Relaxed surfaces of HfZrRu2 (Fm-3m)

Miller indices refer to the conventional cell with roughly a = 6.5 Å. A slab's termination, or an adsorbate's site, needn't be the most stable one. Unless it was free, the lattice is the bulk crystal's, which may come from another functional.

A (110) slab (7 Hf, 14 Ru and 7 Zr atoms), relaxed in r2SCAN:
28
Lattice="4.589 0 0 0 6.4898 0 0 0 28.7669" pbc="T T F"
Zr 0 3.245 7.442
Hf 0 0 7.502
Ru 2.294 1.613 7.684
Ru 2.294 4.876 7.684
Zr 2.294 0 9.771
Ru 0 1.626 9.803
Hf 2.294 3.245 9.764
Ru 0 4.863 9.803
Hf 0 0 12.081
Ru 2.294 1.623 12.112
Zr 0 3.245 12.075
Ru 2.294 4.867 12.112
Zr 2.294 0 14.383
Ru 0 1.623 14.383
Hf 2.294 3.245 14.383
Ru 0 4.866 14.383
Hf 0 0 16.686
Ru 2.294 1.623 16.655
Zr 0 3.245 16.692
Ru 2.294 4.867 16.655
Zr 2.294 0 18.996
Ru 0 1.626 18.964
Hf 2.294 3.245 19.003
Ru 0 4.863 18.964
Ru 2.294 1.613 21.083
Ru 2.294 4.876 21.083
Hf 0 0 21.265
Zr 0 3.245 21.325

A (211) slab (8 Hf, 16 Ru and 8 Zr atoms), relaxed in r2SCAN:
32
Lattice="4.589 0 0 0 11.2406 0 0 0 24.273" pbc="T T F"
Hf 0 0.037 7.623
Zr 0 5.704 7.59
Ru 0 2.691 7.761
Ru 0 8.345 7.783
Zr 2.294 1.947 8.72
Hf 2.294 7.565 8.776
Ru 2.294 4.817 8.858
Ru 2.294 10.421 8.85
Hf 0 3.73 10.141
Ru 0 0.921 10.157
Ru 0 6.534 10.161
Zr 0 9.35 10.155
Hf 2.294 0.022 11.431
Zr 2.294 5.629 11.448
Ru 2.294 2.803 11.467
Ru 2.294 8.42 11.478
Zr 0 1.865 12.825
Ru 0 4.69 12.806
Hf 0 7.472 12.842
Ru 0 10.315 12.795
Ru 2.294 0.959 14.112
Hf 2.294 3.764 14.132
Ru 2.294 6.573 14.116
Zr 2.294 9.385 14.118
Ru 0 2.677 15.415
Ru 0 8.314 15.423
Hf 0 11.169 15.497
Zr 0 5.547 15.553
Ru 2.294 4.803 16.512
Ru 2.294 10.389 16.49
Zr 2.294 1.79 16.683
Hf 2.294 7.457 16.65

A (100) slab (5 Hf, 10 Ru and 5 Zr atoms), relaxed in r2SCAN:
20
Lattice="4.589 0 0 0 4.589 0 0 0 31.2244" pbc="T T F"
Ru 0 2.294 7.826
Hf 0 0 9.122
Zr 2.294 2.294 9.059
Ru 2.294 0 10.713
Ru 0 2.294 10.773
Zr 0 0 12.365
Hf 2.294 2.294 12.354
Ru 2.294 0 13.983
Ru 0 2.294 13.991
Hf 0 0 15.612
Zr 2.294 2.294 15.612
Ru 2.294 0 17.242
Ru 0 2.294 17.233
Zr 0 0 18.86
Hf 2.294 2.294 18.871
Ru 2.294 0 20.512
Ru 0 2.294 20.452
Hf 0 0 22.103
Zr 2.294 2.294 22.165
Ru 0 2.294 23.398

A (531) slab (20 Hf, 40 Ru and 20 Zr atoms), relaxed in r2SCAN:
80
Lattice="7.9483 0 0 2.6494 15.6742 0 0 0 25.9697" pbc="T T F"
Zr 2.825 10.411 7.698
Ru 4.165 3.572 8.015
Ru 5.418 11.414 8.063
Hf 7.976 12.172 8.148
Hf 6.632 4.241 8.19
Zr 3.985 6.102 8.532
Ru 2.62 12.889 8.511
Ru 1.356 5.252 8.578
Zr 5.279 13.93 8.555
Ru 6.603 6.839 9.034
Hf 7.908 0.021 9.132
Hf 9.219 7.791 9.141
Ru 7.94 14.675 9.059
Ru 2.533 0.787 9.544
Ru 3.869 8.769 9.459
Zr 6.576 9.575 9.503
Zr 5.211 1.735 9.551
Ru 9.268 10.508 9.933
Ru 7.837 2.651 9.99
Hf 2.601 3.544 10.136
Hf 4.028 11.457 10.328
Ru 5.28 4.469 10.532
Ru 6.637 12.305 10.571
Zr 7.962 5.366 10.819
Zr 9.289 13.22 10.836
Ru 2.667 6.28 11.069
Ru 3.985 14.112 11.092
Hf 5.299 7.17 11.31
Hf 6.615 15 11.337
Ru 6.64 0.219 11.607
Ru 7.966 8.069 11.604
Zr 1.323 1.12 11.87
Zr 2.648 8.953 11.884
Ru 3.984 2.012 12.138
Ru 5.329 9.841 12.163
Hf 6.597 2.881 12.385
Hf 7.929 10.724 12.398
Ru 1.326 3.803 12.696
Ru 2.657 11.636 12.729
Zr 3.946 4.684 12.922
Zr 5.327 12.557 13.048
Ru 6.616 5.605 13.24
Ru 7.947 13.439 13.274
Hf 1.344 6.518 13.572
Hf 2.676 14.361 13.585
Ru 3.944 7.401 13.807
Ru 5.289 15.23 13.831
Zr 5.3 0.448 14.099
Zr 6.625 8.289 14.086
Ru 7.932 1.348 14.363
Ru 9.255 9.173 14.366
Hf 2.658 2.242 14.633
Hf 3.974 10.071 14.66
Ru 5.288 3.129 14.877
Ru 6.606 10.961 14.901
Zr 7.932 4.022 15.134
Zr 9.26 11.875 15.151
Ru 2.636 4.937 15.399
Ru 3.993 12.773 15.438
Hf 5.245 5.785 15.642
Hf 6.672 13.698 15.834
Ru 7.953 6.733 16.037
Ru 9.385 14.591 15.98
Ru 4.09 0.781 16.426
Zr 4.062 15.507 16.418
Zr 2.697 7.666 16.467
Ru 5.405 8.473 16.511
Hf 6.664 1.547 16.838
Hf 8.002 9.451 16.829
Ru 1.333 2.567 16.911
Ru 2.67 10.403 16.935
Zr 3.994 3.312 17.415
Zr 5.288 11.14 17.438
Ru 7.917 11.99 17.392
Ru 6.653 4.353 17.459
Hf 1.297 5.07 17.822
Hf 2.641 13 17.779
Ru 3.855 5.828 17.906
Ru 5.108 13.67 17.955
Zr 6.448 6.83 18.272

A (331) slab (14 Hf, 28 Ru and 14 Zr atoms), relaxed in r2SCAN:
56
Lattice="9.1779 0 0 2.2945 10.0014 0 0 0 25.422" pbc="T T F"
Zr 4.588 3.143 7.669
Ru 2.531 1.573 8.124
Ru 6.641 1.577 8.118
Hf 6.881 9.958 8.255
Hf 2.295 9.975 8.366
Ru 4.548 8.415 8.797
Ru 9.23 8.442 8.795
Zr 2.318 6.811 8.915
Zr 6.859 6.799 8.948
Ru 4.593 5.17 9.43
Ru 9.175 5.319 9.535
Hf 2.207 3.676 9.681
Hf 6.971 3.672 9.68
Ru 9.18 2.064 10.124
Ru 4.587 2.113 10.167
Zr 2.324 0.519 10.478
Zr 6.854 0.522 10.478
Ru 2.298 8.947 10.848
Ru 6.884 8.927 10.857
Hf 4.578 7.358 11.205
Hf 9.19 7.37 11.207
Ru 2.312 5.817 11.57
Ru 6.866 5.816 11.577
Zr 4.587 4.214 11.936
Zr 9.178 4.24 11.959
Ru 6.881 2.648 12.319
Ru 2.296 2.654 12.326
Hf 4.589 1.043 12.742
Hf 9.178 1.062 12.68
Ru 4.587 9.453 13.096
Ru 9.18 9.459 13.103
Zr 2.296 7.893 13.486
Zr 6.883 7.867 13.463
Ru 9.196 6.291 13.845
Ru 4.571 6.29 13.852
Hf 2.305 4.749 14.217
Hf 6.871 4.736 14.215
Ru 4.585 3.16 14.574
Ru 9.178 3.18 14.565
Zr 2.265 1.587 14.944
Zr 6.913 1.584 14.944
Ru 4.587 0.042 15.298
Ru 2.296 9.994 15.255
Hf 4.676 8.431 15.741
Hf 9.09 8.435 15.742
Ru 6.887 6.788 15.887
Ru 2.29 6.937 15.992
Zr 4.565 5.296 16.507
Zr 9.203 5.307 16.474
Ru 2.335 3.692 16.625
Ru 6.832 3.665 16.627
Hf 4.588 2.132 17.056
Hf 9.18 2.149 17.167
Ru 2.058 0.533 17.298
Ru 7.126 0.528 17.304
Zr 2.296 8.964 17.753

A (531) slab (10 Hf, 20 Ru and 10 Zr atoms), relaxed in r2SCAN with the first 16 atoms held:
40
Lattice="7.9483 0 0 -1.3247 7.8371 0 0 0 25.6954" pbc="T T F"
Zr 1.325 6.941 10.791
Ru 1.325 1.567 11.065
Hf 0 4.031 11.339
Ru 6.624 6.494 11.614
Zr 6.624 1.12 11.888
Ru 5.299 3.583 12.162
Hf 3.974 6.046 12.436
Ru 3.974 0.672 12.711
Zr 2.649 3.135 12.985
Ru 1.325 5.598 13.259
Hf 1.325 0.224 13.533
Ru 0 2.687 13.808
Zr 6.624 5.15 14.082
Ru 5.299 7.613 14.356
Hf 5.299 2.239 14.63
Ru 3.974 4.702 14.905
Zr 5.208 1.025 7.689
Ru 3.75 3.423 8.048
Hf 2.576 5.804 8.124
Ru 2.778 0.413 8.479
Zr 1.273 2.866 8.517
Ru 0.101 5.342 9.039
Hf -1.259 7.777 9.153
Ru 6.631 2.332 9.461
Zr 5.352 4.872 9.521
Ru 4.016 7.37 9.922
Hf 3.942 2.043 10.291
Ru 2.662 4.481 10.553
Zr 2.663 7.147 15.164
Ru 2.639 1.8 15.407
Hf 1.293 4.293 15.816
Ru -0.029 6.813 15.951
Zr -0.063 1.41 16.385
Ru 6.522 3.888 16.406
Hf 5.324 6.304 16.849
Ru 5.186 0.881 16.919
Zr 4.021 3.341 17.401
Ru 2.808 5.789 17.398
Hf 2.629 0.418 17.758
Ru 1.56 2.742 17.928

A (331) slab (7 Hf, 14 Ru and 7 Zr atoms), relaxed in r2SCAN with the first 10 atoms held:
28
Lattice="4.589 0 0 2.2945 10.0014 0 0 0 25.0498" pbc="T T F"
Ru 2.294 8.949 10.85
Hf 4.589 7.369 11.222
Ru 2.294 5.79 11.594
Zr 4.589 4.211 11.967
Ru 2.294 2.632 12.339
Hf 4.589 1.053 12.711
Ru 4.589 9.475 13.083
Zr 2.294 7.896 13.455
Ru 4.589 6.317 13.828
Hf 2.294 4.737 14.2
Zr 4.589 3.124 7.652
Ru 2.294 1.618 8.091
Hf 2.294 9.947 8.26
Ru 4.589 8.413 8.801
Zr 2.294 6.78 8.921
Ru 4.589 5.17 9.437
Hf 2.294 3.686 9.733
Ru 4.589 2.092 10.106
Zr 2.294 0.51 10.468
Ru 4.589 3.17 14.562
Zr 2.294 1.587 14.929
Ru 2.294 9.996 15.268
Hf 4.589 8.463 15.726
Ru 2.294 6.84 15.871
Zr 4.589 5.297 16.467
Ru 2.294 3.677 16.598
Hf 4.589 2.097 17.071
Ru 2.294 0.676 17.267
